Relaxed point defects in Ba2PdAl (R3m)

Each is one defect in a periodic cell, named by the atoms that it adds and removes. Nearby atoms may have rearranged, and its site needn't be the most stable one. Unless it was free, the lattice is the bulk crystal's, which may come from another functional.

One Ba vacancy (Al12Ba23Pd12, net moment 6.6 μB), relaxed in r2SCAN+rVV10:
47
Lattice="-4.4716 -10.3267 8.8225 -4.4716 12.9084 -17.6451 2.2358 -21.9442 8.8225" pbc="T T T"
Ba -4.429 5.145 -13.225
Ba -2.255 -1.292 -8.834
Ba -4.649 2.561 -8.847
Ba -6.918 -1.081 -8.694
Al -2.253 -9.235 -7.554
Al -6.567 -3.916 -6.657
Pd -2.236 -6.51 -6.564
Al -2.218 -3.897 -6.561
Pd -4.439 -2.562 -6.59
Al -4.494 0.008 -6.567
Pd -6.784 1.319 -6.606
Pd -2.246 1.27 -6.577
Al -2.316 3.849 -6.595
Al -4.367 -7.794 -6.517
Ba -6.789 -1.281 -4.474
Ba -4.399 -12.907 -4.449
Ba -6.689 -9.068 -4.316
Ba -4.41 -5.173 -4.277
Ba -2.216 -1.279 -4.277
Ba -2.251 -9.174 -4.153
Ba -4.519 -15.578 -0.024
Ba -2.222 -11.644 -0.02
Ba -4.532 -7.732 -0.032
Ba -6.707 -3.877 -0.014
Ba -1.983 -3.653 0.178
Pd -2.355 -16.844 2.203
Al -2.266 -14.239 2.245
Pd -0.003 -12.938 2.218
Al 0.085 -10.365 2.184
Pd -2.188 -9.054 2.206
Al -2.293 -6.486 2.194
Pd 0.042 -5.463 2.202
Pd -4.495 -5.177 2.216
Al -4.59 -18.131 2.296
Pd -4.469 -12.905 2.267
Al -4.45 -10.319 2.262
Ba -2.284 -19.396 4.504
Ba -4.48 -15.531 4.535
Ba -0.022 -15.517 4.521
Ba -2.193 -11.628 4.487
Ba -4.488 -7.736 4.493
Ba -2.067 -21.983 8.789
Ba 0.127 -18.19 8.767
Ba -4.43 -18.084 8.778
Pd -2.1 -19.415 10.98
Al -2.241 -24.541 11.089
Pd 0.032 -23.194 11.068

One Pd vacancy (Al12Ba24Pd11, net moment 7.3 μB), relaxed in r2SCAN+rVV10:
47
Lattice="-4.4716 -10.3267 8.8225 -4.4716 12.9084 -17.6451 2.2358 -21.9442 8.8225" pbc="T T T"
Al -4.466 10.343 -15.387
Ba -4.488 5.154 -13.164
Ba -2.301 -1.329 -8.882
Ba -4.479 2.57 -8.862
Al -4.455 -7.748 -6.565
Pd -2.229 -6.45 -6.587
Al -6.709 -3.873 -6.56
Al -2.253 -3.879 -6.555
Pd -4.495 -2.595 -6.562
Al -4.486 -0.012 -6.555
Pd -6.701 1.294 -6.587
Pd -2.282 1.306 -6.575
Al -2.248 3.89 -6.578
Ba -2.2 -9.015 -4.301
Ba -4.474 -5.178 -4.277
Ba -6.722 -1.286 -4.277
Ba -4.45 -12.855 -4.242
Ba -6.651 -9.044 -4.242
Ba -2.307 -1.332 -4.226
Ba -6.687 -3.861 -0.06
Ba -2.233 -3.83 -0.078
Ba -4.486 -15.491 -0.039
Ba -2.255 -11.612 0.044
Ba -4.476 -7.764 0.044
Ba -0.014 -7.753 0.033
Al -4.464 -18.067 2.235
Pd -2.237 -16.781 2.212
Al -2.227 -14.219 2.244
Pd -4.482 -12.956 2.248
Pd 0.02 -12.948 2.213
Pd -4.496 -5.127 2.213
Pd 0.024 -5.136 2.249
Al -4.666 -10.439 2.276
Al 0.169 -10.431 2.266
Al -2.242 -6.256 2.266
Ba -2.229 -19.352 4.515
Ba -4.459 -15.489 4.515
Ba 0.029 -15.474 4.521
Ba -2.236 -11.628 4.474
Ba -4.481 -7.74 4.474
Ba -2.198 -21.963 8.744
Ba -0.006 -18.082 8.798
Ba -2.248 -14.199 8.798
Ba -4.454 -10.316 8.784
Pd 0.027 -23.22 11.047
Al -2.202 -24.506 11.08
Pd -2.2 -19.356 11.071

One Al vacancy (Al11Ba24Pd12, net moment 6.7 μB), relaxed in r2SCAN+rVV10:
47
Lattice="-4.4716 -10.3267 8.8225 -4.4716 12.9084 -17.6451 2.2358 -21.9442 8.8225" pbc="T T T"
Al -4.525 10.27 -15.394
Ba -4.474 5.162 -13.092
Ba -4.555 2.63 -8.696
Al -4.547 -7.763 -6.572
Pd -2.458 -6.311 -6.595
Al -6.731 -3.886 -6.583
Al -2.242 -3.779 -6.571
Pd -4.489 -2.592 -6.597
Al -4.394 -0.053 -6.571
Pd -6.695 1.027 -6.595
Pd -2.228 1.292 -6.57
Al -2.152 3.845 -6.571
Ba -2.145 -8.983 -4.469
Ba -4.471 -12.915 -4.275
Ba -6.713 -9.032 -4.275
Ba -4.464 -5.151 -4.321
Ba -6.693 -1.29 -4.321
Ba -2.195 -1.267 -4.231
Ba -6.677 -11.6 -0.074
Ba -2.251 -3.896 -0.051
Ba -2.247 -11.591 -0.049
Ba -4.455 -7.768 -0.049
Ba -0.016 -7.754 -0.05
Ba -6.704 -3.871 -0.019
Ba -6.624 -19.315 0.138
Ba -4.471 -15.586 0.127
Pd -2.007 -16.649 2.225
Pd 0.017 -12.885 2.248
Pd -4.443 -5.161 2.248
Pd -0.016 -5.191 2.244
Al -2.218 -14.113 2.251
Pd -4.467 -12.902 2.253
Al -4.47 -10.326 2.269
Al -0.016 -10.322 2.266
Pd -2.248 -9.043 2.277
Al -2.24 -6.471 2.266
Ba -2.32 -19.305 4.348
Ba -4.464 -15.592 4.348
Ba 0.006 -15.487 4.508
Ba -2.236 -11.602 4.585
Ba -4.458 -7.753 4.585
Ba -2.264 -21.946 8.771
Ba -0.013 -18.074 8.791
Ba -2.244 -14.21 8.791
Pd 0.008 -23.23 11.049
Al -2.216 -24.514 11.074
Pd -2.268 -19.363 11.067
